Relaxed structures from a DFT study of a free-standing (10-10) film of 8 cation layers cut from wurtzite (P63mc) ZnO; bare

They can include metastable forms, forms that only their symmetry keeps from distorting, and reference structures, such as a clean host or a free molecule. Many lattices were held, and may come from another functional. Learned potentials proposed many of the starting structures, and made any amorphous part.

A film (16 O and 16 Zn atoms), relaxed in r2SCAN+rVV10:
32
Lattice="3.2307 0 0 0 5.2 0 0 0 34.5" pbc="T T F"
O 3.213 1.993 6.986
Zn 3.213 0.18 7.321
Zn 1.598 2.593 7.809
O 1.597 4.561 7.94
O 1.602 1.965 9.762
Zn 1.601 0.003 9.851
Zn 3.218 2.574 10.686
O 3.217 4.555 10.735
O 3.226 1.961 12.571
Zn 3.225 5.188 12.604
Zn 1.611 2.582 13.505
O 1.61 4.558 13.526
O 1.621 1.96 15.376
Zn 1.62 5.184 15.392
Zn 0.006 2.583 16.31
O 0.005 4.559 16.324
O 0.013 1.958 18.177
Zn 0.013 5.182 18.19
Zn 1.629 2.583 19.108
O 1.628 4.559 19.125
O 1.633 1.956 20.974
Zn 1.633 5.18 20.995
Zn 0.018 2.586 21.896
O 0.017 4.559 21.93
O 0.021 1.953 23.765
Zn 0.02 5.172 23.814
Zn 1.636 2.602 24.649
O 1.635 4.563 24.738
O 1.637 1.959 26.56
Zn 1.636 5.191 26.691
Zn 0.022 2.779 27.179
O 0.021 4.592 27.514

A film (16 O and 16 Zn atoms), relaxed in r2SCAN+rVV10:
32
Lattice="3.2307 0 0 0 5.2 0 0 0 34.6" pbc="T T F"
O 0.029 1.995 6.998
Zn 0.028 0.182 7.333
Zn 1.644 2.595 7.821
O 1.644 4.563 7.953
O 1.647 1.968 9.774
Zn 1.646 0.006 9.863
Zn 0.032 2.577 10.7
O 0.031 4.558 10.749
O 0.036 1.964 12.584
Zn 0.036 5.19 12.619
Zn 1.651 2.584 13.519
O 1.651 4.561 13.542
O 1.654 1.963 15.389
Zn 1.654 5.187 15.408
Zn 0.038 2.586 16.323
O 0.039 4.562 16.341
O 0.039 1.962 18.19
Zn 0.039 5.186 18.209
Zn 1.654 2.588 19.119
O 1.655 4.563 19.144
O 1.652 1.959 20.984
Zn 1.652 5.182 21.018
Zn 0.037 2.593 21.899
O 0.037 4.564 21.954
O 0.035 1.954 23.769
Zn 0.035 5.175 23.849
Zn 1.65 2.617 24.615
O 1.65 4.587 24.761
O 1.647 2.42 26.614
Zn 1.648 4.402 26.823
Zn 0.031 1.592 27.159
O 0.033 5.003 27.602
